Relaxed structures from a DFT study of these cases:
- a 2-atom Ti cluster on Cu(111)
- a single Ti adatom on Cu(111)
- a 3-atom Ti cluster on Cu(111)
- a 4-atom Ti cluster on Cu(111)
- a 5-atom Ti cluster on Cu(111)
- a 6-atom Ti cluster on Cu(111)

They can include metastable forms and reference structures, such as a clean host or a free molecule. Learned potentials proposed many of the starting structures, and made any amorphous part.

A slab (Cu64Ti, net moment 2.2 μB), relaxed in r2SCAN+rVV10 with the first 32 atoms held:
65
Lattice="10.0709 0 0 5.0354 8.7217 0 0 0 24.7" pbc="T T F"
Cu 1.259 0.727 2
Cu 3.777 0.727 2
Cu 6.294 0.727 2
Cu 8.812 0.727 2
Cu 2.518 2.907 2
Cu 5.035 2.907 2
Cu 7.553 2.907 2
Cu 10.071 2.907 2
Cu 3.777 5.088 2
Cu 6.294 5.088 2
Cu 8.812 5.088 2
Cu 11.33 5.088 2
Cu 5.035 7.268 2
Cu 7.553 7.268 2
Cu 10.071 7.268 2
Cu 12.589 7.268 2
Cu 2.518 1.454 4.056
Cu 5.035 1.454 4.056
Cu 7.553 1.454 4.056
Cu 10.071 1.454 4.056
Cu 3.777 3.634 4.056
Cu 6.294 3.634 4.056
Cu 8.812 3.634 4.056
Cu 11.33 3.634 4.056
Cu 5.035 5.814 4.056
Cu 7.553 5.814 4.056
Cu 10.071 5.814 4.056
Cu 12.589 5.814 4.056
Cu 6.294 7.995 4.056
Cu 8.812 7.995 4.056
Cu 11.33 7.995 4.056
Cu 13.848 7.995 4.056
Cu 0.018 0.009 6.104
Cu 2.527 0.008 6.07
Cu 5.051 0.008 6.07
Cu 7.56 0.009 6.104
Cu 1.273 2.181 6.104
Cu 3.789 2.2 6.068
Cu 6.305 2.181 6.104
Cu 8.825 2.187 6.096
Cu 2.528 4.366 6.089
Cu 5.05 4.366 6.09
Cu 7.57 4.371 6.104
Cu 10.079 4.372 6.104
Cu 6.295 6.541 6.069
Cu 8.824 6.544 6.07
Cu 11.354 6.541 6.068
Cu 3.789 6.551 6.089
Cu 8.825 0.737 8.126
Cu 3.789 0.776 8.071
Cu 2.53 2.921 8.125
Cu 5.05 2.92 8.126
Cu 7.569 2.913 8.126
Cu 10.082 2.913 8.126
Cu 3.79 5.095 8.116
Cu 6.303 5.09 8.126
Cu 11.348 5.09 8.125
Cu 5.043 7.273 8.125
Cu 7.53 7.254 8.072
Cu 10.121 7.253 8.069
Cu 12.608 7.273 8.125
Cu 1.29 0.723 8.171
Cu 6.289 0.723 8.172
Cu 8.825 5.116 8.171
Ti 8.832 8.002 10.047

A slab (Cu64Ti, net moment 2.2 μB), relaxed in r2SCAN+rVV10 with the first 32 atoms held:
65
Lattice="10.0709 0 0 5.0354 8.7217 0 0 0 24.7" pbc="T T F"
Cu 1.259 0.727 2
Cu 3.777 0.727 2
Cu 6.294 0.727 2
Cu 8.812 0.727 2
Cu 2.518 2.907 2
Cu 5.035 2.907 2
Cu 7.553 2.907 2
Cu 10.071 2.907 2
Cu 3.777 5.088 2
Cu 6.294 5.088 2
Cu 8.812 5.088 2
Cu 11.33 5.088 2
Cu 5.035 7.268 2
Cu 7.553 7.268 2
Cu 10.071 7.268 2
Cu 12.589 7.268 2
Cu 2.518 1.454 4.056
Cu 5.035 1.454 4.056
Cu 7.553 1.454 4.056
Cu 10.071 1.454 4.056
Cu 3.777 3.634 4.056
Cu 6.294 3.634 4.056
Cu 8.812 3.634 4.056
Cu 11.33 3.634 4.056
Cu 5.035 5.814 4.056
Cu 7.553 5.814 4.056
Cu 10.071 5.814 4.056
Cu 12.589 5.814 4.056
Cu 6.294 7.995 4.056
Cu 8.812 7.995 4.056
Cu 11.33 7.995 4.056
Cu 13.848 7.995 4.056
Cu 0.011 0.001 6.097
Cu 2.523 0.003 6.063
Cu 7.561 0.003 6.098
Cu 1.269 2.179 6.097
Cu 3.781 2.201 6.065
Cu 6.297 2.181 6.1
Cu 8.822 2.181 6.098
Cu 5.037 4.366 6.093
Cu 7.56 4.367 6.1
Cu 10.078 4.362 6.098
Cu 12.589 4.364 6.098
Cu 6.283 6.536 6.065
Cu 8.83 6.54 6.076
Cu 11.328 6.548 6.106
Cu 13.85 6.549 6.098
Cu 10.086 8.716 6.076
Cu 3.83 0.783 8.04
Cu 7.538 7.206 8.038
Cu 6.31 0.73 8.137
Cu 8.824 0.729 8.128
Cu 5.05 2.925 8.129
Cu 7.567 2.908 8.126
Cu 10.082 2.909 8.128
Cu 3.778 5.096 8.123
Cu 6.294 5.079 8.127
Cu 8.825 5.086 8.137
Cu 11.333 5.098 8.128
Cu 12.589 7.274 8.127
Cu 1.27 0.73 8.152
Cu 2.529 2.904 8.151
Cu 5.052 7.274 8.152
Cu 10.039 7.296 8.19
Ti 7.886 8.539 10.039

A slab (Cu64Ti, net moment 2.3 μB), relaxed in RPBE with the first 32 atoms held:
65
Lattice="10.3891 0 0 5.1946 8.9972 0 0 0 25.4805" pbc="T T F"
Cu 1.299 0.75 2.063
Cu 3.896 0.75 2.063
Cu 6.493 0.75 2.063
Cu 9.091 0.75 2.063
Cu 2.598 2.999 2.063
Cu 5.194 2.999 2.063
Cu 7.792 2.999 2.063
Cu 10.389 2.999 2.063
Cu 3.896 5.249 2.063
Cu 6.493 5.249 2.063
Cu 9.091 5.249 2.063
Cu 11.688 5.249 2.063
Cu 5.194 7.498 2.063
Cu 7.792 7.498 2.063
Cu 10.389 7.498 2.063
Cu 12.987 7.498 2.063
Cu 2.598 1.5 4.184
Cu 5.194 1.5 4.184
Cu 7.792 1.5 4.184
Cu 10.389 1.5 4.184
Cu 3.896 3.749 4.184
Cu 6.493 3.749 4.184
Cu 9.091 3.749 4.184
Cu 11.688 3.749 4.184
Cu 5.194 5.998 4.184
Cu 7.792 5.998 4.184
Cu 10.389 5.998 4.184
Cu 12.987 5.998 4.184
Cu 6.493 8.248 4.184
Cu 9.091 8.248 4.184
Cu 11.688 8.248 4.184
Cu 14.286 8.248 4.184
Cu 2.598 0 6.247
Cu 3.895 2.267 6.248
Cu 6.477 6.74 6.248
Cu 7.795 0 6.281
Cu 1.305 2.242 6.285
Cu 6.491 2.246 6.282
Cu 9.096 2.246 6.281
Cu 5.19 4.501 6.274
Cu 7.793 4.502 6.282
Cu 10.391 4.496 6.281
Cu 12.98 4.498 6.283
Cu 9.103 6.745 6.261
Cu 11.678 6.754 6.293
Cu 14.283 6.754 6.282
Cu 5.204 8.996 6.284
Cu 10.398 8.988 6.261
Cu 3.951 0.811 8.284
Cu 7.766 7.42 8.284
Cu 1.309 0.744 8.416
Cu 6.503 0.749 8.381
Cu 9.097 0.747 8.371
Cu 2.601 2.989 8.401
Cu 5.204 3.016 8.369
Cu 7.799 2.995 8.368
Cu 10.395 2.995 8.371
Cu 6.484 5.232 8.369
Cu 9.096 5.24 8.381
Cu 3.888 5.253 8.366
Cu 11.681 5.256 8.372
Cu 5.205 7.5 8.4
Cu 12.976 7.5 8.372
Cu 10.336 7.529 8.455
Ti 8.12 8.807 10.284

A slab (Cu64Ti, net moment 2.2 μB), relaxed in PBEsol with the first 32 atoms held:
65
Lattice="10.08 0 0 5.04 8.7295 0 0 0 24.7222" pbc="T T F"
Cu 1.26 0.728 2.002
Cu 3.78 0.728 2.002
Cu 6.3 0.728 2.002
Cu 8.82 0.728 2.002
Cu 2.52 2.91 2.002
Cu 5.04 2.91 2.002
Cu 7.56 2.91 2.002
Cu 10.08 2.91 2.002
Cu 3.78 5.093 2.002
Cu 6.3 5.093 2.002
Cu 8.82 5.093 2.002
Cu 11.34 5.093 2.002
Cu 5.04 7.275 2.002
Cu 7.56 7.275 2.002
Cu 10.08 7.275 2.002
Cu 12.6 7.275 2.002
Cu 2.52 1.455 4.06
Cu 5.04 1.455 4.06
Cu 7.56 1.455 4.06
Cu 10.08 1.455 4.06
Cu 3.78 3.637 4.06
Cu 6.3 3.637 4.06
Cu 8.82 3.637 4.06
Cu 11.34 3.637 4.06
Cu 5.04 5.819 4.06
Cu 7.56 5.819 4.06
Cu 10.08 5.819 4.06
Cu 12.6 5.819 4.06
Cu 6.3 8.002 4.06
Cu 8.82 8.002 4.06
Cu 11.34 8.002 4.06
Cu 13.861 8.002 4.06
Cu 7.563 0 6.102
Cu 1.265 2.175 6.103
Cu 3.778 2.202 6.066
Cu 6.296 2.179 6.103
Cu 8.825 2.179 6.1
Cu 5.035 4.368 6.097
Cu 7.561 4.369 6.103
Cu 10.082 4.362 6.102
Cu 12.593 4.364 6.104
Cu 6.282 6.538 6.065
Cu 8.833 6.543 6.08
Cu 11.33 6.552 6.113
Cu 13.856 6.553 6.104
Cu 5.049 8.728 6.104
Cu 7.561 8.729 6.073
Cu 10.09 8.72 6.08
Cu 3.841 0.794 8.044
Cu 7.533 7.188 8.044
Cu 6.311 0.727 8.143
Cu 8.825 0.725 8.131
Cu 5.049 2.928 8.131
Cu 7.567 2.905 8.127
Cu 10.084 2.906 8.131
Cu 3.771 5.097 8.127
Cu 6.288 5.074 8.131
Cu 8.826 5.082 8.143
Cu 11.333 5.101 8.133
Cu 12.588 7.276 8.133
Cu 1.268 0.723 8.175
Cu 2.522 2.901 8.159
Cu 5.049 7.277 8.159
Cu 10.028 7.304 8.21
Ti 7.892 8.537 9.96

A slab (Cu64Ti2, net moment 4.9 μB), relaxed in r2SCAN+rVV10 with the first 32 atoms held:
66
Lattice="10.0709 0 0 5.0354 8.7217 0 0 0 24.7" pbc="T T F"
Cu 1.259 0.727 2
Cu 3.777 0.727 2
Cu 6.294 0.727 2
Cu 8.812 0.727 2
Cu 2.518 2.907 2
Cu 5.035 2.907 2
Cu 7.553 2.907 2
Cu 10.071 2.907 2
Cu 3.777 5.088 2
Cu 6.294 5.088 2
Cu 8.812 5.088 2
Cu 11.33 5.088 2
Cu 5.035 7.268 2
Cu 7.553 7.268 2
Cu 10.071 7.268 2
Cu 12.589 7.268 2
Cu 2.518 1.454 4.056
Cu 5.035 1.454 4.056
Cu 7.553 1.454 4.056
Cu 10.071 1.454 4.056
Cu 3.777 3.634 4.056
Cu 6.294 3.634 4.056
Cu 8.812 3.634 4.056
Cu 11.33 3.634 4.056
Cu 5.035 5.814 4.056
Cu 7.553 5.814 4.056
Cu 10.071 5.814 4.056
Cu 12.589 5.814 4.056
Cu 6.294 7.995 4.056
Cu 8.812 7.995 4.056
Cu 11.33 7.995 4.056
Cu 13.848 7.995 4.056
Cu 5.04 4.361 6.047
Cu 2.535 0.023 6.079
Cu 5.051 0.007 6.107
Cu 7.568 0.01 6.104
Cu 1.272 2.182 6.101
Cu 3.797 2.195 6.103
Cu 6.31 2.2 6.118
Cu 8.82 2.186 6.113
Cu 7.584 4.357 6.052
Cu 10.093 4.361 6.08
Cu 12.581 4.359 6.061
Cu 8.827 6.549 6.079
Cu 3.801 6.567 6.089
Cu 6.304 6.559 6.069
Cu 11.346 6.55 6.11
Cu 5.054 8.714 6.123
Cu 3.726 5.091 8.03
Cu 6.338 5.064 7.997
Cu 1.277 0.733 8.137
Cu 3.799 0.748 8.136
Cu 6.316 0.734 8.132
Cu 8.837 0.721 8.138
Cu 2.534 2.919 8.147
Cu 10.088 2.91 8.134
Cu 8.864 5.09 8.1
Cu 11.337 5.091 8.141
Cu 7.585 7.32 8.088
Cu 5.042 2.928 8.185
Cu 7.571 2.93 8.197
Cu 10.081 7.273 8.162
Cu 12.622 7.273 8.15
Cu 5.086 7.213 8.267
Ti 5.041 4.944 10.131
Ti 7.429 5.823 10.133

A slab (Cu64Ti2, net moment 4.9 μB), relaxed in r2SCAN+rVV10 with the first 32 atoms held:
66
Lattice="10.0709 0 0 5.0354 8.7217 0 0 0 24.7" pbc="T T F"
Cu 1.259 0.727 2
Cu 3.777 0.727 2
Cu 6.294 0.727 2
Cu 8.812 0.727 2
Cu 2.518 2.907 2
Cu 5.035 2.907 2
Cu 7.553 2.907 2
Cu 10.071 2.907 2
Cu 3.777 5.088 2
Cu 6.294 5.088 2
Cu 8.812 5.088 2
Cu 11.33 5.088 2
Cu 5.035 7.268 2
Cu 7.553 7.268 2
Cu 10.071 7.268 2
Cu 12.589 7.268 2
Cu 2.518 1.454 4.056
Cu 5.035 1.454 4.056
Cu 7.553 1.454 4.056
Cu 10.071 1.454 4.056
Cu 3.777 3.634 4.056
Cu 6.294 3.634 4.056
Cu 8.812 3.634 4.056
Cu 11.33 3.634 4.056
Cu 5.035 5.814 4.056
Cu 7.553 5.814 4.056
Cu 10.071 5.814 4.056
Cu 12.589 5.814 4.056
Cu 6.294 7.995 4.056
Cu 8.812 7.995 4.056
Cu 11.33 7.995 4.056
Cu 13.848 7.995 4.056
Cu 5.05 4.353 6.045
Cu 2.514 0 6.102
Cu 5.038 0 6.105
Cu 7.553 0.024 6.063
Cu 1.262 2.178 6.114
Cu 3.768 2.184 6.096
Cu 6.303 2.181 6.084
Cu 8.816 2.18 6.109
Cu 12.571 4.349 6.067
Cu 7.566 4.359 6.08
Cu 10.075 4.36 6.103
Cu 3.782 6.548 6.059
Cu 8.807 6.541 6.106
Cu 11.322 6.532 6.078
Cu 6.281 6.553 6.097
Cu 5.031 8.704 6.125
Cu 3.771 5.061 7.999
Cu 12.556 7.332 8.034
Cu 1.254 0.72 8.139
Cu 3.772 0.731 8.134
Cu 6.292 0.743 8.14
Cu 5.052 2.881 8.102
Cu 10.076 2.91 8.134
Cu 6.342 5.101 8.085
Cu 8.827 5.09 8.138
Cu 7.551 7.276 8.134
Cu 8.812 0.721 8.152
Cu 2.53 2.925 8.193
Cu 7.549 2.92 8.159
Cu 11.34 5.109 8.178
Cu 10.075 7.271 8.151
Cu 5.005 7.218 8.272
Ti 4.994 4.48 10.139
Ti 13.115 6.122 10.131

A slab (Cu64Ti2, net moment 2 μB), relaxed in RPBE with the first 32 atoms held:
66
Lattice="10.3891 0 0 5.1946 8.9972 0 0 0 25.4805" pbc="T T F"
Cu 1.299 0.75 2.063
Cu 3.896 0.75 2.063
Cu 6.493 0.75 2.063
Cu 9.091 0.75 2.063
Cu 2.598 2.999 2.063
Cu 5.194 2.999 2.063
Cu 7.792 2.999 2.063
Cu 10.389 2.999 2.063
Cu 3.896 5.249 2.063
Cu 6.493 5.249 2.063
Cu 9.091 5.249 2.063
Cu 11.688 5.249 2.063
Cu 5.194 7.498 2.063
Cu 7.792 7.498 2.063
Cu 10.389 7.498 2.063
Cu 12.987 7.498 2.063
Cu 2.598 1.5 4.184
Cu 5.194 1.5 4.184
Cu 7.792 1.5 4.184
Cu 10.389 1.5 4.184
Cu 3.896 3.749 4.184
Cu 6.493 3.749 4.184
Cu 9.091 3.749 4.184
Cu 11.688 3.749 4.184
Cu 5.194 5.998 4.184
Cu 7.792 5.998 4.184
Cu 10.389 5.998 4.184
Cu 12.987 5.998 4.184
Cu 6.493 8.248 4.184
Cu 9.091 8.248 4.184
Cu 11.688 8.248 4.184
Cu 14.286 8.248 4.184
Cu 7.789 0.024 6.247
Cu 7.821 4.482 6.229
Cu 11.668 6.74 6.248
Cu 5.194 0.002 6.283
Cu 1.306 2.246 6.281
Cu 9.099 2.237 6.285
Cu 3.9 2.261 6.295
Cu 6.487 2.266 6.289
Cu 5.183 4.503 6.259
Cu 10.403 4.498 6.285
Cu 12.987 4.504 6.279
Cu 3.898 6.748 6.277
Cu 9.073 6.747 6.288
Cu 6.478 6.76 6.269
Cu 5.19 8.986 6.293
Cu 7.787 8.992 6.291
Cu 6.585 5.202 8.253
Cu 12.89 7.558 8.26
Cu 9.075 0.724 8.41
Cu 1.297 0.758 8.374
Cu 3.888 0.758 8.372
Cu 6.47 0.779 8.379
Cu 2.592 2.999 8.386
Cu 5.206 3.032 8.429
Cu 7.816 2.985 8.376
Cu 10.396 2.997 8.367
Cu 3.871 5.215 8.403
Cu 9.117 5.24 8.373
Cu 11.699 5.279 8.412
Cu 7.771 7.483 8.416
Cu 10.355 7.508 8.378
Cu 5.201 7.509 8.465
Ti 5.441 5.726 10.424
Ti 13.942 6.84 10.421

A slab (Cu64Ti2, net moment 1.7 μB), relaxed in PBEsol with the first 32 atoms held:
66
Lattice="10.08 0 0 5.04 8.7295 0 0 0 24.7222" pbc="T T F"
Cu 1.26 0.728 2.002
Cu 3.78 0.728 2.002
Cu 6.3 0.728 2.002
Cu 8.82 0.728 2.002
Cu 2.52 2.91 2.002
Cu 5.04 2.91 2.002
Cu 7.56 2.91 2.002
Cu 10.08 2.91 2.002
Cu 3.78 5.093 2.002
Cu 6.3 5.093 2.002
Cu 8.82 5.093 2.002
Cu 11.34 5.093 2.002
Cu 5.04 7.275 2.002
Cu 7.56 7.275 2.002
Cu 10.08 7.275 2.002
Cu 12.6 7.275 2.002
Cu 2.52 1.455 4.06
Cu 5.04 1.455 4.06
Cu 7.56 1.455 4.06
Cu 10.08 1.455 4.06
Cu 3.78 3.637 4.06
Cu 6.3 3.637 4.06
Cu 8.82 3.637 4.06
Cu 11.34 3.637 4.06
Cu 5.04 5.819 4.06
Cu 7.56 5.819 4.06
Cu 10.08 5.819 4.06
Cu 12.6 5.819 4.06
Cu 6.3 8.002 4.06
Cu 8.82 8.002 4.06
Cu 11.34 8.002 4.06
Cu 13.861 8.002 4.06
Cu 5.039 0.001 6.103
Cu 7.558 0.023 6.069
Cu 10.077 0.001 6.096
Cu 1.268 2.179 6.104
Cu 3.782 2.19 6.112
Cu 6.295 2.196 6.107
Cu 8.828 2.173 6.104
Cu 7.588 4.348 6.053
Cu 5.027 4.368 6.082
Cu 10.092 4.363 6.104
Cu 12.601 4.37 6.101
Cu 8.804 6.545 6.108
Cu 11.317 6.538 6.068
Cu 13.859 6.547 6.089
Cu 6.293 6.554 6.079
Cu 7.554 8.723 6.113
Cu 6.381 5.042 8.019
Cu 12.508 7.324 8.021
Cu 1.258 0.732 8.143
Cu 3.77 0.732 8.131
Cu 6.278 0.749 8.138
Cu 2.519 2.913 8.142
Cu 7.581 2.893 8.134
Cu 10.088 2.906 8.127
Cu 8.843 5.082 8.135
Cu 5.054 7.306 8.147
Cu 10.046 7.281 8.137
Cu 8.805 0.705 8.167
Cu 5.047 2.931 8.173
Cu 3.767 5.073 8.171
Cu 11.351 5.116 8.166
Cu 7.54 7.255 8.18
Ti 5.337 5.698 10.121
Ti 13.596 6.747 10.121

A slab (Cu64Ti3, net moment 4.6 μB), relaxed in r2SCAN+rVV10 with the first 32 atoms held:
67
Lattice="10.0709 0 0 5.0354 8.7217 0 0 0 24.7" pbc="T T F"
Cu 1.259 0.727 2
Cu 3.777 0.727 2
Cu 6.294 0.727 2
Cu 8.812 0.727 2
Cu 2.518 2.907 2
Cu 5.035 2.907 2
Cu 7.553 2.907 2
Cu 10.071 2.907 2
Cu 3.777 5.088 2
Cu 6.294 5.088 2
Cu 8.812 5.088 2
Cu 11.33 5.088 2
Cu 5.035 7.268 2
Cu 7.553 7.268 2
Cu 10.071 7.268 2
Cu 12.589 7.268 2
Cu 2.518 1.454 4.056
Cu 5.035 1.454 4.056
Cu 7.553 1.454 4.056
Cu 10.071 1.454 4.056
Cu 3.777 3.634 4.056
Cu 6.294 3.634 4.056
Cu 8.812 3.634 4.056
Cu 11.33 3.634 4.056
Cu 5.035 5.814 4.056
Cu 7.553 5.814 4.056
Cu 10.071 5.814 4.056
Cu 12.589 5.814 4.056
Cu 6.294 7.995 4.056
Cu 8.812 7.995 4.056
Cu 11.33 7.995 4.056
Cu 13.848 7.995 4.056
Cu 2.525 0.009 6.112
Cu 5.046 0 6.112
Cu 7.551 0.037 6.056
Cu 3.807 2.184 6.084
Cu 6.291 2.203 6.123
Cu 8.818 2.184 6.115
Cu 11.31 2.159 6.056
Cu 5.045 4.354 6.063
Cu 7.593 4.355 6.056
Cu 10.097 4.363 6.122
Cu 12.583 4.367 6.063
Cu 8.813 6.543 6.113
Cu 11.324 6.524 6.085
Cu 3.79 6.553 6.064
Cu 6.288 6.566 6.085
Cu 5.029 8.708 6.122
Cu 2.481 2.833 8
Cu 3.786 5.092 8.033
Cu 6.394 5.093 8.001
Cu 12.552 7.352 8.002
Cu 1.246 0.7 8.146
Cu 6.287 0.768 8.147
Cu 8.861 5.09 8.148
Cu 3.788 0.74 8.156
Cu 8.81 0.728 8.155
Cu 7.565 2.925 8.155
Cu 10.09 2.905 8.155
Cu 7.558 7.272 8.156
Cu 10.085 7.271 8.157
Cu 5.026 2.953 8.283
Cu 11.384 5.092 8.284
Cu 5.023 7.237 8.284
Ti 3.06 3.83 10.179
Ti 5.242 5.104 10.18
Ti 13.124 6.347 10.18

A slab (Cu64Ti3, net moment 4.8 μB), relaxed in r2SCAN+rVV10 with the first 32 atoms held:
67
Lattice="10.0709 0 0 5.0354 8.7217 0 0 0 24.7" pbc="T T F"
Cu 1.259 0.727 2
Cu 3.777 0.727 2
Cu 6.294 0.727 2
Cu 8.812 0.727 2
Cu 2.518 2.907 2
Cu 5.035 2.907 2
Cu 7.553 2.907 2
Cu 10.071 2.907 2
Cu 3.777 5.088 2
Cu 6.294 5.088 2
Cu 8.812 5.088 2
Cu 11.33 5.088 2
Cu 5.035 7.268 2
Cu 7.553 7.268 2
Cu 10.071 7.268 2
Cu 12.589 7.268 2
Cu 2.518 1.454 4.056
Cu 5.035 1.454 4.056
Cu 7.553 1.454 4.056
Cu 10.071 1.454 4.056
Cu 3.777 3.634 4.056
Cu 6.294 3.634 4.056
Cu 8.812 3.634 4.056
Cu 11.33 3.634 4.056
Cu 5.035 5.814 4.056
Cu 7.553 5.814 4.056
Cu 10.071 5.814 4.056
Cu 12.589 5.814 4.056
Cu 6.294 7.995 4.056
Cu 8.812 7.995 4.056
Cu 11.33 7.995 4.056
Cu 13.848 7.995 4.056
Cu 0.015 0.009 6.075
Cu 2.526 0.004 6.114
Cu 5.052 0.004 6.113
Cu 7.562 0.01 6.074
Cu 1.276 2.184 6.116
Cu 3.789 2.192 6.113
Cu 6.301 2.184 6.116
Cu 8.824 2.198 6.072
Cu 2.529 4.363 6.075
Cu 5.048 4.363 6.074
Cu 7.575 4.361 6.071
Cu 10.072 4.361 6.071
Cu 3.788 6.548 6.078
Cu 6.31 6.549 6.074
Cu 11.337 6.549 6.074
Cu 8.824 6.554 6.116
Cu 3.79 0.734 8.128
Cu 8.825 0.779 8.077
Cu 7.571 2.917 8.138
Cu 10.079 2.917 8.138
Cu 3.79 5.071 8.108
Cu 6.347 5.072 8.076
Cu 8.825 5.088 8.137
Cu 11.303 5.072 8.076
Cu 5.069 7.287 8.11
Cu 12.579 7.288 8.107
Cu 1.258 0.732 8.176
Cu 6.321 0.733 8.177
Cu 2.526 2.928 8.176
Cu 5.054 2.928 8.177
Cu 7.557 7.264 8.176
Cu 10.092 7.264 8.176
Ti 5.072 5.806 10.203
Ti 12.58 5.81 10.198
Ti 13.858 8.023 10.201

A slab (Cu64Ti3, net moment 4.4 μB), relaxed in RPBE with the first 32 atoms held:
67
Lattice="10.3891 0 0 5.1946 8.9972 0 0 0 25.4805" pbc="T T F"
Cu 1.299 0.75 2.063
Cu 3.896 0.75 2.063
Cu 6.493 0.75 2.063
Cu 9.091 0.75 2.063
Cu 2.598 2.999 2.063
Cu 5.194 2.999 2.063
Cu 7.792 2.999 2.063
Cu 10.389 2.999 2.063
Cu 3.896 5.249 2.063
Cu 6.493 5.249 2.063
Cu 9.091 5.249 2.063
Cu 11.688 5.249 2.063
Cu 5.194 7.498 2.063
Cu 7.792 7.498 2.063
Cu 10.389 7.498 2.063
Cu 12.987 7.498 2.063
Cu 2.598 1.5 4.184
Cu 5.194 1.5 4.184
Cu 7.792 1.5 4.184
Cu 10.389 1.5 4.184
Cu 3.896 3.749 4.184
Cu 6.493 3.749 4.184
Cu 9.091 3.749 4.184
Cu 11.688 3.749 4.184
Cu 5.194 5.998 4.184
Cu 7.792 5.998 4.184
Cu 10.389 5.998 4.184
Cu 12.987 5.998 4.184
Cu 6.493 8.248 4.184
Cu 9.091 8.248 4.184
Cu 11.688 8.248 4.184
Cu 14.286 8.248 4.184
Cu 7.782 0.035 6.239
Cu 11.662 2.223 6.239
Cu 5.196 4.488 6.25
Cu 7.827 4.489 6.239
Cu 12.976 4.502 6.25
Cu 3.904 6.755 6.25
Cu 2.597 0.004 6.297
Cu 9.09 2.249 6.298
Cu 3.921 2.252 6.273
Cu 6.481 2.273 6.311
Cu 10.415 4.497 6.311
Cu 9.087 6.746 6.297
Cu 11.677 6.725 6.273
Cu 6.478 6.768 6.273
Cu 10.392 8.995 6.297
Cu 15.569 8.975 6.311
Cu 2.546 2.913 8.246
Cu 6.592 5.247 8.246
Cu 12.937 7.585 8.246
Cu 3.895 5.248 8.277
Cu 1.272 0.71 8.387
Cu 9.076 0.746 8.4
Cu 3.895 0.757 8.402
Cu 6.471 0.792 8.387
Cu 7.795 3.013 8.4
Cu 10.399 2.989 8.4
Cu 9.138 5.245 8.387
Cu 7.785 7.493 8.402
Cu 10.395 7.495 8.402
Cu 5.167 3.05 8.582
Cu 11.745 5.246 8.582
Cu 5.163 7.449 8.582
Ti 3.168 3.969 10.457
Ti 5.366 5.262 10.457
Ti 13.538 6.516 10.457

A slab (Cu64Ti3, net moment 3.9 μB), relaxed in PBEsol with the first 32 atoms held:
67
Lattice="10.08 0 0 5.04 8.7295 0 0 0 24.7222" pbc="T T F"
Cu 1.26 0.728 2.002
Cu 3.78 0.728 2.002
Cu 6.3 0.728 2.002
Cu 8.82 0.728 2.002
Cu 2.52 2.91 2.002
Cu 5.04 2.91 2.002
Cu 7.56 2.91 2.002
Cu 10.08 2.91 2.002
Cu 3.78 5.093 2.002
Cu 6.3 5.093 2.002
Cu 8.82 5.093 2.002
Cu 11.34 5.093 2.002
Cu 5.04 7.275 2.002
Cu 7.56 7.275 2.002
Cu 10.08 7.275 2.002
Cu 12.6 7.275 2.002
Cu 2.52 1.455 4.06
Cu 5.04 1.455 4.06
Cu 7.56 1.455 4.06
Cu 10.08 1.455 4.06
Cu 3.78 3.637 4.06
Cu 6.3 3.637 4.06
Cu 8.82 3.637 4.06
Cu 11.34 3.637 4.06
Cu 5.04 5.819 4.06
Cu 7.56 5.819 4.06
Cu 10.08 5.819 4.06
Cu 12.6 5.819 4.06
Cu 6.3 8.002 4.06
Cu 8.82 8.002 4.06
Cu 11.34 8.002 4.06
Cu 13.861 8.002 4.06
Cu 2.52 0.004 6.116
Cu 7.551 0.036 6.059
Cu 3.805 2.183 6.091
Cu 6.29 2.204 6.13
Cu 8.82 2.182 6.117
Cu 11.313 2.156 6.059
Cu 5.044 4.352 6.07
Cu 7.596 4.354 6.059
Cu 10.104 4.363 6.13
Cu 12.587 4.367 6.07
Cu 8.816 6.545 6.116
Cu 11.328 6.525 6.091
Cu 3.788 6.557 6.07
Cu 6.287 6.569 6.091
Cu 10.083 8.727 6.116
Cu 15.107 8.71 6.13
Cu 2.472 2.826 8.001
Cu 3.78 5.092 8.033
Cu 6.396 5.092 8.001
Cu 12.552 7.358 8.002
Cu 1.236 0.691 8.149
Cu 6.28 0.767 8.148
Cu 8.864 5.09 8.148
Cu 3.779 0.732 8.161
Cu 8.807 0.725 8.159
Cu 7.564 2.923 8.159
Cu 10.089 2.9 8.159
Cu 7.556 7.271 8.161
Cu 10.084 7.273 8.161
Cu 5.017 2.953 8.315
Cu 11.388 5.09 8.314
Cu 5.014 7.234 8.314
Ti 3.059 3.834 10.143
Ti 5.231 5.104 10.143
Ti 13.128 6.343 10.144
